Relaxed structures: Fd-3m ZnGa2O4(100) on P63mc InN(11-20)

1 cell of ZnGa2O4(100) on 1 of InN(11-20), with [01-1] along [0001]; the film is strained by +4.2% and −2.8% in the plane and −0.9% along its normal. The learned potential PET-MAD placed the film on the substrate, for up to three pairs of terminations. DFT then relaxed up to 6 Å on each side of the interface, with the rest of the substrate held and the rest of the film rigid, and the same atoms of each slab alone.

The strained slab of Fd-3m ZnGa2O4(100) alone (18 Ga, 36 O and 9 Zn atoms), relaxed in r2SCAN+rVV10:
63
Lattice="5.723 0 0 0 6.1322 0 0 0 32" pbc="T T F"
O 1.593 0.796 6.551
O 4.284 5.655 6.676
Ga 5.687 0.447 6.921
Zn 2.77 5.995 7.688
O 5.573 1.503 8.672
O 5.658 4.128 8.781
Ga 1.296 2.834 8.928
O 2.739 4.223 8.887
O 2.787 1.575 8.954
Ga 4.229 2.924 8.969
Zn 5.596 5.846 9.777
Ga 2.759 1.337 10.908
O 1.455 2.857 10.877
O 4.043 2.893 10.895
Ga 2.727 4.419 10.892
O 1.438 5.939 10.967
O 4.046 5.935 10.973
Zn 5.616 2.872 12.034
O 2.739 1.182 12.87
O 2.749 4.556 12.87
Ga 1.312 5.936 12.963
Ga 4.174 5.936 12.964
O 5.601 1.183 13.057
O 5.61 4.557 13.058
Zn 2.744 2.869 13.933
O 1.181 5.941 14.947
O 4.306 5.931 14.949
Ga 5.605 1.336 15.026
Ga 5.606 4.402 15.027
O 1.181 2.874 15.104
O 4.306 2.865 15.104
Zn 2.743 5.937 16.119
O 5.61 1.49 16.995
O 5.601 4.248 16.995
Ga 1.312 2.87 17.089
Ga 4.174 2.869 17.087
O 2.748 1.491 17.183
O 2.739 4.249 17.182
Zn 5.605 5.935 18.058
O 1.445 2.865 19.074
O 4.043 2.875 19.072
Ga 2.745 1.336 19.152
Ga 2.744 4.402 19.151
O 1.444 5.931 19.229
O 4.042 5.94 19.229
Zn 5.605 2.871 20.215
O 2.74 1.177 21.121
O 2.747 4.561 21.121
Ga 1.31 5.916 21.22
Ga 4.179 5.955 21.218
O 5.628 1.191 21.27
O 5.586 4.548 21.274
Zn 2.735 2.869 22.122
Ga 5.668 1.379 23.207
Ga 5.547 4.368 23.215
O 1.14 5.915 23.209
O 4.354 5.963 23.202
O 4.315 2.8 23.386
O 1.159 2.939 23.382
Zn 2.752 5.935 24.509
Ga 2.794 2.872 24.982
O 2.273 1.312 25.454
O 3.285 4.442 25.452

The interface (18 Ga, 26 In, 26 N, 36 O and 9 Zn atoms), relaxed in r2SCAN+rVV10:
115
Lattice="5.723 0 0 0 6.1322 0 0 0 56" pbc="T T F"
N 0.712 1.997 7.353
N 3.573 4.13 7.356
In 2.737 2.245 7.603
In 5.599 3.882 7.606
In 0.01 0.993 9.106
In 2.872 5.137 9.108
N 3.57 1.031 9.151
N 0.709 5.1 9.151
N 0.695 2.032 10.907
In 2.865 2.053 10.945
In 0.003 4.077 10.945
N 3.556 4.099 10.908
In 0.011 1.022 12.686
N 3.566 1.022 12.686
N 0.705 5.11 12.686
In 2.872 5.11 12.686
N 0.705 2.044 14.457
In 2.872 2.044 14.457
In 0.011 4.088 14.457
N 3.566 4.088 14.457
In 0.011 1.022 16.227
N 3.566 1.022 16.227
N 0.705 5.11 16.227
In 2.872 5.11 16.227
N 0.705 2.044 17.997
In 2.872 2.044 17.997
In 0.011 4.088 17.997
N 3.566 4.088 17.997
In 0.011 1.022 19.767
N 3.566 1.022 19.767
N 0.705 5.11 19.767
In 2.872 5.11 19.767
N 0.705 2.044 21.538
In 2.872 2.044 21.538
In 0.011 4.088 21.538
N 3.566 4.088 21.538
In 0.011 1.022 23.308
N 3.566 1.022 23.308
N 0.705 5.11 23.308
In 2.872 5.11 23.308
In 2.878 2.081 25.045
N 0.713 2.047 25.063
N 3.551 4.131 25.124
In 5.722 4.088 25.072
In 0.032 0.968 26.783
N 3.593 1.065 26.795
N 0.694 5.052 26.847
In 2.865 5.162 26.947
In 2.915 2.203 28.485
N 0.794 1.982 28.609
In 5.688 3.964 28.633
N 3.574 4.23 28.782
O 0.985 5.307 29.81
Ga 0.091 0.74 29.87
O 4.016 1.177 29.902
Zn 2.791 5.081 30.516
O 5.542 3.296 31.629
Ga 4.106 1.972 31.745
O 5.661 0.71 31.792
O 2.701 3.37 31.813
O 2.64 0.631 31.94
Ga 1.225 2.113 32.072
Zn 5.665 4.996 32.661
O 4.044 2.018 33.767
Ga 2.768 0.459 33.855
O 1.476 2.063 33.921
Ga 2.816 3.574 33.86
O 1.465 5.057 33.931
O 4.1 5.078 33.909
Zn 5.57 2.018 34.986
O 2.774 0.328 35.822
O 2.784 3.702 35.822
Ga 1.348 5.082 35.914
Ga 4.209 5.082 35.916
O 5.636 0.329 36.009
O 5.645 3.703 36.01
Zn 2.779 2.015 36.885
O 1.216 5.087 37.899
O 4.342 5.077 37.901
Ga 5.641 0.482 37.978
Ga 5.641 3.548 37.978
O 1.216 2.02 38.056
O 4.341 2.011 38.056
Zn 2.778 5.083 39.071
O 5.646 0.636 39.947
O 5.636 3.394 39.947
Ga 1.347 2.016 40.041
Ga 4.209 2.016 40.039
O 2.783 0.637 40.135
O 2.775 3.395 40.134
Zn 5.641 5.081 41.01
O 1.48 2.011 42.025
O 4.078 2.021 42.024
Ga 2.78 0.482 42.103
Ga 2.779 3.548 42.103
O 1.479 5.077 42.181
O 4.077 5.086 42.181
Zn 5.639 2.093 43.192
O 2.766 0.318 44.065
O 5.685 0.337 44.149
O 2.78 3.711 44.075
Ga 1.354 5.059 44.165
Ga 4.227 5.086 44.152
O 5.651 3.733 44.325
Zn 2.652 2.024 45.102
Ga 5.684 0.602 46.031
O 4.384 5.22 46.094
O 4.274 1.92 46.201
O 1.127 2.067 46.316
O 1.232 5.17 46.255
Ga 5.623 3.603 46.415
Zn 2.854 5.591 47.238
Ga 3.937 2.08 48.1
O 4.883 3.555 48.175
O 3.156 0.637 48.643

The strained slab of Fd-3m ZnGa2O4(100) alone (18 Ga, 36 O and 9 Zn atoms), relaxed in r2SCAN+rVV10:
63
Lattice="5.723 0 0 0 6.1322 0 0 0 33.6" pbc="T T F"
O 1.168 5.451 7.208
O 4.266 1.512 7.484
Ga 5.581 0.372 7.591
Zn 2.211 5.091 8.703
Ga 4.129 2.041 9.302
O 5.648 0.59 9.536
O 5.587 3.296 9.48
O 2.678 3.397 9.569
O 2.661 0.683 9.659
Ga 1.195 2.033 9.804
Zn 5.622 4.962 10.525
O 4.047 2.027 11.496
Ga 2.807 0.498 11.615
Ga 2.811 3.545 11.622
O 1.476 2.038 11.662
O 1.49 5.067 11.683
O 4.074 5.081 11.689
Zn 5.563 2.02 12.725
O 2.775 0.331 13.582
O 2.784 3.705 13.582
Ga 1.348 5.085 13.674
Ga 4.21 5.085 13.676
O 5.636 0.332 13.769
O 5.645 3.706 13.77
Zn 2.779 2.018 14.645
Ga 5.641 0.485 15.738
Ga 5.642 3.551 15.739
O 1.217 5.09 15.659
O 4.342 5.08 15.661
O 1.216 2.023 15.816
O 4.341 2.014 15.816
Zn 2.779 5.086 16.831
O 5.646 0.639 17.707
O 5.636 3.397 17.707
Ga 1.348 2.019 17.801
Ga 4.21 2.018 17.799
O 2.784 0.64 17.894
O 2.775 3.398 17.894
Zn 5.641 5.084 18.77
O 1.48 2.014 19.785
O 4.078 2.024 19.784
Ga 2.78 0.485 19.863
Ga 2.779 3.551 19.863
O 1.48 5.08 19.941
O 4.078 5.089 19.941
Zn 5.64 2.096 20.952
O 2.766 0.321 21.825
O 2.78 3.714 21.835
O 5.685 0.34 21.909
Ga 1.354 5.061 21.925
Ga 4.228 5.089 21.912
O 5.651 3.736 22.085
Zn 2.652 2.027 22.862
Ga 5.684 0.605 23.791
O 4.385 5.223 23.854
O 4.274 1.923 23.961
O 1.232 5.173 24.015
O 1.127 2.07 24.076
Ga 5.623 3.606 24.175
Zn 2.855 5.594 24.998
Ga 3.937 2.083 25.86
O 4.884 3.558 25.935
O 3.157 0.64 26.403
